Relaxed structures: P63mc CdSe(10-10) on R3c BaB2O4(11-20)

3 cells of CdSe(10-10) on 1 of BaB2O4(11-20), with [1-21-3] along [1-10-1]; the film is strained by +2.7% and −4.2% in the plane and +1.0% along its normal. The learned potential PET-MAD placed the film on the substrate, for up to three pairs of terminations. DFT then relaxed up to 6 Å on each side of the interface, with the rest of the substrate held and the rest of the film rigid, and the same atoms of each slab alone.

The interface (36 B, 18 Ba, 36 Cd, 72 O and 36 Se atoms), relaxed in r2SCAN+rVV10:
198
Lattice="8.3411 0 0 -2.1514 10.797 0 0 0 53.76" pbc="T T F"
O 5.578 8.431 7.003
Ba -0.636 7.103 7.437
O -0.618 10.647 7.393
Ba 6.506 3.115 7.736
O 5.524 5.43 7.706
Ba 1.855 10.385 8.045
O 4.082 2.242 8.07
B 5.395 8.79 8.227
O 2.054 3.553 8.253
O 3.407 6.454 8.314
B 1.131 0.348 8.523
O 0.046 4.83 8.551
B 4.643 5.866 8.591
O 0.004 1.175 8.757
B 3.18 2.916 8.77
O 4.317 9.533 8.752
B 1.162 4.283 9.028
O 1.543 7.83 8.96
O 6.329 8.364 9.244
B 2.643 7.137 9.252
O 1.932 0.086 9.693
B -0.314 1.725 10.012
O 4.955 5.728 9.975
B 4.137 9.82 10.113
O 6.964 2.502 10.178
O 3.327 3.002 10.174
O 1.417 4.383 10.421
O 3.006 10.383 10.517
O 3.107 7.092 10.602
B 6.253 8.663 10.597
B 1.716 0.645 10.948
B 2.45 3.671 11.048
B 4.254 6.38 11.01
O 5.174 9.483 10.988
O 0.563 1.449 11.057
Ba -1.052 5.355 11.395
O -1.251 8.177 11.496
Ba 4.973 1.824 11.948
Ba 1.279 8.723 11.893
O 2.494 0.447 11.99
O 4.707 6.327 12.251
O 2.626 3.584 12.359
O 6.796 3.584 13.221
O 0.537 6.327 13.328
Ba 0.788 1.935 13.64
Ba 5.424 8.841 13.689
O 6.514 0.51 13.814
O 2.936 8.188 14.143
Ba 3.068 5.41 14.173
B 6.616 3.793 14.511
O 4.527 1.534 14.623
B 0.094 6.498 14.558
O 0.98 9.452 14.567
B 5.756 0.861 14.835
O -1.105 7.154 14.88
O 5.51 4.464 15.044
B 2.125 8.758 15.014
O -1.125 10.516 15.001
O 2.614 2.745 15.437
O 7.547 3.296 15.446
B 0.003 9.975 15.42
B 3.706 2.036 15.646
O 0.848 6.035 15.666
O 6.094 0.636 16.18
B 6.801 7.435 16.2
B 5.249 4.576 16.426
O 5.709 8.144 16.41
O 2.301 8.695 16.4
B 7.371 3.36 16.833
O 4.121 5.117 16.846
O 0.264 9.862 16.802
O 4.141 1.756 16.966
B 0.51 6.259 17.011
O -0.719 6.933 17.223
B 5.34 1.099 17.288
O 6.227 4.053 17.279
B 1.369 9.191 17.335
Ba 8.315 0.011 17.673
O -0.159 2.789 17.703
O 1.267 5.908 18.032
Ba 2.329 3.443 18.157
Ba 3.882 7.334 18.206
O 5.783 0.929 18.518
O 1.55 8.982 18.626
O 5.72 8.982 19.487
O 1.612 0.929 19.595
Ba 6.468 3.397 19.947
O 5.55 5.912 19.907
Ba -0.314 7.278 19.902
O 3.938 2.847 20.336
Ba 4.108 0.057 20.379
B 1.1 0.993 20.812
B 5.48 9.111 20.784
O 2.03 4.156 20.862
O 3.629 6.922 20.856
B 4.777 6.111 20.954
O -0.031 1.754 21.137
B 3.09 3.307 21.237
O -0.149 5.054 21.338
O 4.44 9.9 21.281
B 0.958 4.443 21.716
O 1.605 7.834 21.717
O 6.269 8.444 21.765
O 1.727 0.327 21.893
B 2.682 7.08 21.874
O 5 5.529 22.205
B 7.73 1.806 22.434
O 6.633 2.522 22.64
O 3.145 2.944 22.582
B 3.969 9.792 22.602
O 2.832 10.391 22.932
O 1.09 4.028 23.052
O 2.957 6.424 23.091
B 5.918 8.411 23.13
B 1.318 0.533 23.227
B 4.104 5.654 23.295
O 0.06 1.091 23.423
B 2.196 3.349 23.547
O 4.705 8.996 23.471
Ba 7.099 5.034 23.962
O 6.685 7.84 24.066
Ba 1.069 8.662 24.138
O 2.114 0.223 24.247
Ba 4.765 1.707 24.407
O 4.447 5.034 24.413
O 2.384 3.041 24.812
Cd 1.405 1.372 26.174
Cd 5.628 8.379 26.218
Se 7.398 2.57 26.33
Cd 3.269 4.735 26.32
Se 1.068 6.164 26.303
Se 3.328 9.717 26.387
Se 5.367 6.067 27.514
Se -0.776 9.732 27.452
Se 3.465 2.401 27.666
Cd -0.646 4.762 27.767
Cd 1.54 8.339 27.772
Cd 5.827 1.095 27.868
Cd 4.738 6.511 30.042
Cd -1.478 10.061 29.992
Cd 2.637 2.921 30.099
Se 0.324 4.245 30.133
Se 6.7 0.59 30.237
Se 2.406 7.826 30.163
Se 2.413 0.661 31.438
Cd 6.78 2.932 31.406
Se 4.476 4.26 31.438
Cd 0.502 6.531 31.406
Se 6.539 7.859 31.438
Cd 2.566 10.13 31.406
Cd 1.582 1.137 33.906
Se 7.612 2.456 33.874
Cd 3.645 4.736 33.906
Se 1.334 6.055 33.874
Cd 5.709 8.335 33.906
Se 3.398 9.654 33.874
Cd 5.749 1.133 35.193
Se 3.444 2.46 35.224
Cd -0.529 4.732 35.193
Se 5.507 6.059 35.224
Cd 1.534 8.331 35.193
Se -0.77 9.658 35.224
Se 6.581 0.656 37.661
Cd 2.614 2.937 37.693
Se 0.303 4.255 37.661
Cd 4.677 6.536 37.693
Se 2.366 7.854 37.661
Cd -1.601 10.135 37.693
Se 2.413 0.661 39.011
Cd 6.78 2.932 38.98
Se 4.476 4.26 39.011
Cd 0.502 6.531 38.98
Se 6.539 7.859 39.011
Cd 2.566 10.13 38.98
Se 7.612 2.456 41.448
Se 1.334 6.055 41.448
Se 3.398 9.654 41.448
Cd 1.582 1.137 41.48
Cd 3.645 4.736 41.48
Cd 5.709 8.335 41.48
Cd 5.709 1.156 42.71
Cd -0.569 4.755 42.71
Cd 1.495 8.354 42.71
Se 3.407 2.481 42.83
Se 5.471 6.08 42.83
Se -0.807 9.679 42.83
Se 6.514 0.704 45.204
Se 0.236 4.303 45.204
Se 2.299 7.901 45.204
Cd 2.605 2.939 45.353
Cd 4.668 6.538 45.353
Cd -1.61 10.137 45.353
Cd 6.314 3.21 45.882
Cd 0.037 6.809 45.882
Cd 2.1 10.408 45.882
Se 2.203 0.778 46.767
Se 4.267 4.377 46.767
Se 6.33 7.976 46.767

The strained slab of P63mc CdSe(10-10) alone (36 Cd and 36 Se atoms), relaxed in r2SCAN+rVV10:
72
Lattice="8.3411 0 0 -2.1514 10.797 0 0 0 34.56" pbc="T T F"
Se 7.392 2.587 6.958
Se 1.113 6.187 6.957
Se 3.176 9.784 6.956
Cd 1.1 1.422 7.841
Cd 3.162 5.021 7.841
Cd 5.226 8.619 7.84
Cd 5.729 1.149 8.371
Cd -0.548 4.749 8.37
Cd 1.515 8.347 8.37
Se 3.363 2.514 8.52
Se 5.425 6.112 8.52
Se -0.853 9.711 8.52
Se 6.529 0.686 10.895
Se 0.251 4.285 10.895
Se 2.315 7.884 10.895
Cd 2.557 2.969 11.013
Cd 4.62 6.567 11.013
Cd -1.658 10.167 11.013
Cd 6.766 2.94 12.244
Cd 0.488 6.539 12.244
Cd 2.551 10.138 12.244
Se 2.398 0.669 12.275
Se 4.461 4.268 12.275
Se 6.524 7.867 12.275
Cd 1.567 1.145 14.744
Se 7.598 2.464 14.712
Cd 3.631 4.744 14.744
Se 1.32 6.063 14.712
Cd 5.694 8.343 14.744
Se 3.383 9.662 14.712
Cd 5.734 1.141 16.031
Cd -0.544 4.74 16.031
Cd 1.519 8.339 16.031
Se 3.429 2.468 16.062
Se 5.493 6.067 16.062
Se -0.785 9.666 16.062
Se 6.566 0.664 18.499
Cd 2.599 2.945 18.531
Se 0.288 4.263 18.499
Cd 4.662 6.544 18.531
Se 2.351 7.862 18.499
Cd -1.615 10.143 18.531
Se 2.398 0.669 19.849
Cd 6.766 2.94 19.818
Se 4.461 4.268 19.849
Cd 0.488 6.539 19.818
Se 6.524 7.867 19.849
Cd 2.551 10.138 19.818
Cd 1.567 1.145 22.318
Se 7.598 2.464 22.286
Cd 3.631 4.744 22.318
Se 1.32 6.063 22.286
Cd 5.694 8.343 22.318
Se 3.383 9.662 22.286
Cd 5.695 1.164 23.548
Cd -0.583 4.763 23.548
Cd 1.48 8.362 23.548
Se 3.393 2.489 23.667
Se 5.456 6.088 23.667
Se -0.822 9.687 23.667
Se 6.499 0.712 26.042
Se 0.222 4.311 26.042
Se 2.285 7.909 26.042
Cd 2.59 2.947 26.191
Cd 4.654 6.546 26.191
Cd -1.624 10.146 26.191
Cd 6.3 3.218 26.72
Cd 0.022 6.817 26.72
Cd 2.085 10.416 26.72
Se 2.189 0.786 27.604
Se 4.252 4.385 27.604
Se 6.315 7.984 27.604
